Relaxed crystal structures

TlFeSe2 (F222), relaxed in r2SCAN:
{"group": "F222", "cell": {"a": 16.72, "b": 5.691, "c": 13.44}, "sites": [["Tl", "4c", 0.25, 0.25, 0.25], ["Tl", "8j", 0.5857, 0.25, 0.25], ["Fe", "4a", 0, 0, 0], ["Fe", "8e", 0.1709, 0, 0], ["Se", "16k", 0.0856, 0.2288, 0.1004], ["Se", "8h", 0.25, 0.25, 0.898]]}

Fe4TeSe5 (P1), relaxed in r2SCAN:
{"group": "P1", "cell": {"a": 6.748, "b": 6.808, "c": 6.713, "alpha": 99.11, "beta": 98.77, "gamma": 120.58}, "sites": [["Fe", "1a", 0.749, 0.251, 0], ["Fe", "1a", 0.2497, 0.7362, 0.5048], ["Fe", "1a", 0.4119, 0.571, 0.0006], ["Fe", "1a", 0.5997, 0.4132, 0.5029], ["Se", "1a", 0.1189, 0.6212, 0.1233], ["Se", "1a", 0.624, 0.1056, 0.6204], ["Te", "1a", 0.804, 0.9578, 0.1377], ["Se", "1a", 0.9635, 0.7683, 0.6248], ["Se", "1a", 0.4447, 0.2798, 0.1237], ["Se", "1a", 0.2998, 0.4414, 0.6217]]}

AgFe3Se5 (P1), relaxed in r2SCAN:
{"group": "P1", "cell": {"a": 6.881, "b": 6.788, "c": 5.636, "alpha": 65.52, "beta": 65.12, "gamma": 81.34}, "sites": [["Ag", "1a", 0.8, 0.6, 0.8], ["Fe", "1a", 0.1869, 0.3883, 0.2256], ["Fe", "1a", 0.3855, 0.8005, 0.445], ["Fe", "1a", 0.5874, 0.1859, 0.6311], ["Se", "1a", 0.2898, 0.0867, 0.0777], ["Se", "1a", 0.4684, 0.4918, 0.3033], ["Se", "1a", 0.688, 0.9261, 0.4313], ["Se", "1a", 0.8928, 0.2651, 0.6606], ["Se", "1a", 0.1069, 0.6975, 0.8941]]}

CdFe2Se4 (I-4), relaxed in r2SCAN:
{"group": "I-4", "cell": {"a": 5.783, "c": 10.767}, "sites": [["Cd", "2a", 0, 0, 0], ["Fe", "2b", 0, 0, 0.5], ["Fe", "2c", 0, 0.5, 0.25], ["Se", "8g", 0.2681, 0.2748, 0.1355]]}

AgFe3Se5 (Cm), relaxed in r2SCAN:
{"group": "Cm", "cell": {"a": 20.669, "b": 3.898, "c": 5.741, "beta": 107.82}, "sites": [["Ag", "2a", 0.1967, 0, 0.206], ["Fe", "2a", 0.4099, 0, 0.4261], ["Fe", "2a", 0.5966, 0, 0.573], ["Fe", "2a", 0.8058, 0, 0.8198], ["Se", "2a", 0.0883, 0, 0.3326], ["Se", "2a", 0.311, 0, 0.5782], ["Se", "2a", 0.5079, 0, 0.7429], ["Se", "2a", 0.7024, 0, 0.9008], ["Se", "2a", 0.9033, 0, 0.1756]]}

AgFe3Se5 (P1), relaxed in HSE06:
{"group": "P1", "cell": {"a": 6.967, "b": 6.856, "c": 5.688, "alpha": 65.45, "beta": 65.43, "gamma": 81.7}, "sites": [["Ag", "1a", 0.8, 0.6, 0.8], ["Fe", "1a", 0.1876, 0.3914, 0.2216], ["Fe", "1a", 0.3864, 0.8018, 0.4454], ["Fe", "1a", 0.5886, 0.1888, 0.6285], ["Se", "1a", 0.2925, 0.0892, 0.0773], ["Se", "1a", 0.4699, 0.4947, 0.3011], ["Se", "1a", 0.6866, 0.9275, 0.4349], ["Se", "1a", 0.8945, 0.2694, 0.654], ["Se", "1a", 0.1081, 0.7, 0.8905]]}

AgFe3Se5 (C2221), relaxed in r2SCAN:
{"group": "C222_1", "cell": {"a": 5.675, "b": 26.931, "c": 5.718}, "sites": [["Ag", "4b", 0, 0.0549, 0.25], ["Fe", "4b", 0, 0.252, 0.25], ["Fe", "4b", 0, 0.4463, 0.25], ["Fe", "4b", 0, 0.849, 0.25], ["Se", "4a", 0.2855, 0, 0], ["Se", "8c", 0.2317, 0.3922, 0.0227], ["Se", "8c", 0.2402, 0.2019, 0.0085]]}

AgFe3Se5 (Pc), relaxed in r2SCAN:
{"group": "Pn", "cell": {"a": 8.642, "b": 5.852, "c": 9.104, "beta": 88.88}, "sites": [["Ag", "2a", 0.3, 0.0332, 0.9], ["Fe", "2a", 0.1385, -0.0048, 0.2857], ["Fe", "2a", 0.7608, 0.0096, 0.0824], ["Fe", "2a", 0.9488, -0.045, 0.6894], ["Se", "2a", 0.2392, 0.2779, 0.1284], ["Se", "2a", 0.4521, 0.2339, 0.6742], ["Se", "2a", 0.655, 0.2786, 0.2498], ["Se", "2a", 0.0545, 0.2218, 0.5013], ["Se", "2a", 0.8461, 0.2271, 0.869]]}
